Relaxed structures: P43212 Y2Ge2O7(100) on P63/mmc MoTe2(0001)

1 cell of Y2Ge2O7(100) on 8 of MoTe2(0001), with [010] along [11-20]; the film is strained by +4.3% and −0.8% in the plane and −0.9% along its normal. The learned potential PET-MAD placed the film on the substrate, for up to three pairs of terminations. DFT then relaxed up to 6 Å on each side of the interface, with the rest of the substrate held and the rest of the film rigid, and the same atoms of each slab alone.

The interface (24 Ge, 32 Mo, 84 O, 64 Te and 24 Y atoms), relaxed in r2SCAN+rVV10:
228
Lattice="7.0916 0 0 0 12.2831 0 0 0 61.44" pbc="T T F"
Te 1.768 1.024 6.599
Te 5.314 1.024 6.599
Te 3.541 4.094 6.599
Te 7.087 4.094 6.599
Te 1.768 7.165 6.599
Te 5.314 7.165 6.599
Te 3.541 10.236 6.599
Te 7.087 10.236 6.599
Mo 3.539 2.048 8.389
Mo 7.085 2.048 8.389
Mo 1.766 5.119 8.389
Mo 5.312 5.119 8.389
Mo 3.539 8.19 8.389
Mo 7.085 8.19 8.389
Mo 1.766 11.26 8.389
Mo 5.312 11.26 8.389
Te 1.767 1.024 10.183
Te 5.313 1.024 10.183
Te 3.54 4.094 10.183
Te 7.086 4.094 10.183
Te 1.767 7.165 10.183
Te 5.313 7.165 10.183
Te 3.54 10.236 10.183
Te 7.086 10.236 10.183
Te 0 2.047 13.661
Te 3.546 2.047 13.661
Te 1.773 5.118 13.661
Te 5.319 5.118 13.661
Te 0 8.189 13.661
Te 3.546 8.189 13.661
Te 1.773 11.259 13.661
Te 5.319 11.259 13.661
Mo 1.773 1.024 15.456
Mo 5.319 1.024 15.456
Mo 0 4.094 15.456
Mo 3.546 4.094 15.456
Mo 1.773 7.165 15.456
Mo 5.319 7.165 15.456
Mo 0 10.236 15.456
Mo 3.546 10.236 15.456
Te 0 2.047 17.251
Te 3.546 2.047 17.251
Te 1.773 5.118 17.251
Te 5.319 5.118 17.251
Te 0 8.189 17.251
Te 3.546 8.189 17.251
Te 1.773 11.259 17.251
Te 5.319 11.259 17.251
Te 1.773 1.024 20.78
Te 5.319 1.024 20.78
Te 0 4.094 20.78
Te 3.546 4.094 20.78
Te 1.773 7.165 20.78
Te 5.319 7.165 20.78
Te 0 10.236 20.78
Te 3.546 10.236 20.78
Mo 0 2.047 22.576
Mo 3.546 2.047 22.576
Mo 1.773 5.118 22.576
Mo 5.319 5.118 22.576
Mo 0 8.189 22.576
Mo 3.546 8.189 22.576
Mo 1.773 11.259 22.576
Mo 5.319 11.259 22.576
Te 1.773 1.024 24.371
Te 5.319 1.024 24.371
Te 0 4.094 24.371
Te 3.546 4.094 24.371
Te 1.773 7.165 24.371
Te 5.319 7.165 24.371
Te 0 10.236 24.371
Te 3.546 10.236 24.371
Te 7.082 8.199 27.835
Te 7.088 2.049 27.92
Te 3.548 2.05 27.909
Te 1.764 5.073 27.865
Te 5.33 5.1 27.88
Te 3.545 8.208 27.85
Te 1.777 11.303 27.876
Te 5.315 11.298 27.878
Mo 1.76 7.138 29.603
Mo 5.319 7.163 29.643
Mo 0.003 10.252 29.637
Mo 1.778 1.042 29.715
Mo 5.312 1.037 29.716
Mo 3.552 4.109 29.676
Mo 7.091 4.094 29.708
Mo 3.544 10.268 29.665
Te 0.034 8.184 31.381
Te 3.503 8.177 31.355
Te 7.089 2.05 31.516
Te 3.548 2.087 31.505
Te 1.787 5.133 31.476
Te 5.314 5.144 31.475
Te 1.757 11.259 31.474
Te 5.335 11.255 31.471
O 3.651 0.267 33.559
O 5.169 8.707 33.555
O 2.328 7.601 34.556
Y 6.959 8.145 34.702
Ge 3.801 8.622 34.659
O 2.822 10.073 34.806
Ge 3.444 11.728 34.993
Y 2.297 5.541 35.055
O 4.337 5.61 35.301
O 0.012 6.074 35.355
O 3.759 2.558 35.535
O 4.961 8.325 35.98
O 4.767 11.536 36.195
O 2.138 12.278 36.187
Ge 5.707 5.519 36.318
O 6.667 1.456 36.416
Ge 5.119 2.35 36.591
O 0.448 9.221 36.638
Y 6.979 11.557 36.606
Y 1.9 2.186 36.684
O 1.894 4.398 36.92
O 5.889 3.901 37.014
O 2.179 6.931 37.537
O 5.668 6.428 37.828
Ge 1.604 8.597 37.9
O 4.121 1.665 37.952
Y 5.363 8.634 38.052
O 3.13 9.432 38.069
Y 3.459 11.662 38.163
Ge 1.999 5.361 38.371
O 1.167 11.547 38.486
O 5.694 10.958 38.579
O 1.54 2.321 38.829
O 0.418 8.545 39.184
O 3.339 4.811 39.43
O 0.765 5.384 39.592
Ge 6.996 11.482 39.672
Y 5.586 5.512 39.846
Y 3.643 2.491 40.012
O 5.85 3.282 39.995
Ge 0.292 2.425 40.055
O 4.968 7.816 40.105
O 3.507 0.259 40.266
O 6.742 0.801 40.378
O 3.191 10.021 41.05
O 7.051 10.562 41.152
O 1.425 3.006 41.315
O 2.304 7.541 41.425
Y 0.102 8.333 41.408
Ge 3.838 8.399 41.368
Y 2.042 5.312 41.577
Ge 3.45 11.625 41.747
O 4.307 5.457 41.856
O 6.905 6.041 41.953
O 3.961 2.32 42.187
O 5.082 8.461 42.601
O 2.138 12.181 42.836
O 4.735 11.6 42.931
Ge 5.591 5.484 43.04
Y 7.001 11.456 43.21
O 6.737 1.399 43.37
Y 1.852 2.193 43.381
Ge 5.204 2.257 43.422
O 0.529 9.149 43.471
O 1.988 4.423 43.636
O 5.853 3.88 43.737
O 2.302 6.943 44.414
O 5.534 6.401 44.521
O 4.072 1.679 44.683
Ge 1.659 8.567 44.733
Y 5.399 8.632 44.777
O 3.193 9.425 44.791
Y 3.455 11.653 44.942
Ge 2.046 5.34 45.117
O 1.188 11.508 45.224
O 5.682 10.928 45.319
O 1.536 2.361 45.556
O 0.416 8.503 45.968
O 3.358 4.784 46.205
O 0.761 5.367 46.301
Ge 6.996 11.482 46.407
Y 5.586 5.512 46.581
Y 3.643 2.491 46.747
O 5.85 3.282 46.73
Ge 0.292 2.425 46.79
O 4.968 7.816 46.841
O 3.507 0.259 47.001
O 6.742 0.801 47.113
O 3.191 10.021 47.785
O 7.051 10.562 47.888
O 1.425 3.006 48.051
Y 0.102 8.333 48.144
Ge 3.838 8.399 48.104
O 2.304 7.541 48.16
Y 2.042 5.312 48.313
Ge 3.45 11.625 48.483
O 4.307 5.457 48.592
O 6.905 6.041 48.688
O 3.962 2.332 49.008
O 5.089 8.505 49.328
O 2.159 12.182 49.579
Ge 5.571 5.515 49.749
O 4.723 11.585 49.661
Y 7.024 11.455 50.002
O 6.671 1.429 50.116
Y 1.792 2.196 50.156
O 0.592 9.18 50.198
Ge 5.138 2.24 50.289
O 2.075 4.392 50.358
O 5.736 3.94 50.664
O 2.392 6.924 51.108
O 5.452 6.465 51.191
Ge 1.614 8.48 51.538
Y 5.51 8.667 51.484
Y 3.458 11.547 51.54
O 3.999 1.625 51.572
O 3.152 9.374 51.717
Ge 2.194 5.335 51.847
O 5.727 10.865 51.97
O 1.252 11.599 51.963
O 1.393 2.41 52.301
O 0.267 8.184 52.571
O 3.583 4.724 52.795
Y 5.895 5.04 52.804
O 0.856 5.223 52.901
Ge 7.07 11.315 53.211
Y 3.319 2.673 53.499
O 6.462 0.665 53.586
Ge 0.287 2.153 53.714
O 5.875 3.146 53.802
O 0.223 10.326 54.518
O 1.642 2.311 54.814

The strained slab of P43212 Y2Ge2O7(100) alone (24 Ge, 84 O and 24 Y atoms), relaxed in r2SCAN+rVV10:
132
Lattice="7.0916 0 0 0 12.2831 0 0 0 34.56" pbc="T T F"
O 5.17 8.479 6.579
O 3.796 0.526 6.876
O 2.328 7.659 7.618
Ge 3.828 8.66 7.689
O 2.917 10.15 7.805
Y 6.878 8.153 7.854
Ge 3.521 11.798 8.145
Y 2.346 5.714 8.499
O 4.396 5.666 8.523
O 0.04 6.105 8.559
O 3.765 2.721 8.82
O 4.959 8.441 9.084
O 4.788 11.501 9.417
O 2.169 12.265 9.395
Ge 5.758 5.521 9.538
O 6.673 1.478 9.62
Ge 5.137 2.382 9.816
O 0.448 9.214 9.796
Y 6.988 11.577 9.81
Y 1.932 2.176 9.878
O 1.834 4.387 10.181
O 5.926 3.925 10.272
O 2.168 6.909 10.683
O 5.682 6.466 11.021
Ge 1.594 8.604 11.067
O 4.146 1.656 11.159
Y 5.352 8.653 11.211
O 3.129 9.412 11.243
Y 3.47 11.66 11.342
Ge 1.99 5.358 11.607
O 1.176 11.533 11.685
O 5.703 10.947 11.787
O 1.553 2.317 12.033
O 0.425 8.53 12.357
O 3.343 4.827 12.638
O 0.764 5.424 12.817
Ge 7.005 11.483 12.871
Y 5.594 5.514 13.045
Y 3.651 2.492 13.211
O 5.859 3.283 13.194
Ge 0.301 2.427 13.254
O 4.976 7.818 13.305
O 3.516 0.261 13.465
O 6.751 0.802 13.577
O 3.199 10.022 14.249
O 7.059 10.564 14.351
O 1.433 3.007 14.514
O 2.313 7.542 14.624
Y 0.111 8.334 14.607
Ge 3.846 8.4 14.568
Y 2.05 5.313 14.776
Ge 3.459 11.627 14.946
O 4.316 5.458 15.056
O 6.913 6.042 15.152
O 3.97 2.321 15.387
O 5.091 8.462 15.8
O 2.147 12.183 16.035
O 4.743 11.601 16.13
Ge 5.6 5.485 16.239
Y 7.009 11.457 16.41
O 6.746 1.4 16.569
Y 1.86 2.194 16.58
Ge 5.213 2.259 16.621
O 0.537 9.15 16.671
O 1.997 4.424 16.835
O 5.861 3.881 16.936
O 2.31 6.944 17.614
O 5.542 6.402 17.721
O 4.08 1.68 17.882
Ge 1.668 8.568 17.932
Y 5.407 8.633 17.976
O 3.201 9.427 17.99
Y 3.463 11.654 18.141
Ge 2.054 5.341 18.317
O 1.197 11.509 18.423
O 5.691 10.929 18.518
O 1.545 2.363 18.756
O 0.424 8.504 19.167
O 3.367 4.785 19.404
O 0.77 5.368 19.5
Ge 7.005 11.483 19.606
Y 5.594 5.514 19.78
Y 3.651 2.492 19.946
O 5.859 3.283 19.93
Ge 0.301 2.427 19.989
O 4.976 7.818 20.04
O 3.516 0.261 20.201
O 6.751 0.802 20.312
O 3.199 10.022 20.985
O 7.059 10.564 21.087
O 1.433 3.007 21.25
Y 0.111 8.334 21.343
Ge 3.846 8.4 21.303
O 2.313 7.542 21.36
Y 2.05 5.313 21.512
Ge 3.459 11.627 21.682
O 4.316 5.458 21.791
O 6.913 6.042 21.888
O 3.97 2.333 22.207
O 5.098 8.506 22.527
O 2.168 12.183 22.778
Ge 5.579 5.516 22.948
O 4.731 11.586 22.86
Y 7.033 11.456 23.202
O 6.68 1.43 23.316
Y 1.801 2.197 23.355
O 0.601 9.182 23.397
Ge 5.146 2.241 23.488
O 2.083 4.393 23.557
O 5.745 3.942 23.864
O 2.401 6.925 24.307
O 5.461 6.466 24.391
Ge 1.623 8.481 24.738
Y 5.519 8.668 24.683
Y 3.467 11.549 24.739
O 4.008 1.627 24.771
O 3.161 9.376 24.916
Ge 2.202 5.336 25.046
O 5.736 10.866 25.169
O 1.26 11.6 25.162
O 1.402 2.412 25.5
O 0.276 8.185 25.77
O 3.592 4.726 25.995
Y 5.904 5.041 26.003
O 0.864 5.224 26.101
Ge 7.079 11.316 26.41
Y 3.328 2.674 26.698
O 6.471 0.666 26.786
Ge 0.296 2.154 26.913
O 5.883 3.147 27.002
O 0.232 10.327 27.717
O 1.651 2.313 28.013
